Relaxed surfaces of Th2COTe (Cccm)

Miller indices refer to the conventional cell with roughly a = 13.1 Å, b = 5.8 Å, c = 5.8 Å. A slab's termination, or an adsorbate's site, needn't be the most stable one. Unless it was free, the lattice is the bulk crystal's, which may come from another functional.

A (100) slab (4 C, 4 O, 4 Te and 8 Th atoms), relaxed in r2SCAN+rVV10:
20
Lattice="5.8344 0 0 0 5.8249 0 0 0 28.6915" pbc="T T F"
Te 1.481 2.912 8.078
Th 1.491 0 9.912
Th 4.281 2.912 9.892
O 0.001 1.425 11.099
C 2.942 1.45 11.065
O 0.001 4.4 11.099
C 2.942 4.375 11.065
Th 1.526 2.912 12.212
Th 4.308 0 12.276
Te 1.448 0 14.333
Te 4.365 2.912 14.359
Th 1.391 2.912 16.415
Th 4.443 0 16.48
C 0.025 1.463 17.627
O 2.918 1.488 17.593
O 2.918 4.337 17.593
C 0.025 4.362 17.627
Th 1.363 0 18.8
Th 4.408 2.912 18.779
Te 4.398 0 20.613

A (100) slab (4 C, 4 O, 4 Te and 8 Th atoms), relaxed in r2SCAN+rVV10 with the first 8 atoms held:
20
Lattice="5.8344 0 0 0 5.8249 0 0 0 26.5947" pbc="T T F"
O 0 1.456 11.078
C 2.917 1.456 11.078
O 0 4.369 11.078
C 2.917 4.369 11.078
Th 4.306 0 12.249
Th 1.528 2.912 12.249
Te 1.459 0 14.346
Te 4.376 2.912 14.346
Te 4.379 0 8.08
Te 1.456 2.912 8.08
Th 1.465 0 9.755
Th 4.37 2.912 9.755
Th 4.453 0 16.307
Th 1.381 2.912 16.307
O 2.917 1.456 17.535
O 2.917 4.369 17.535
C 0 1.456 17.584
C 0 4.369 17.584
Th 1.411 0 18.644
Th 4.424 2.912 18.644
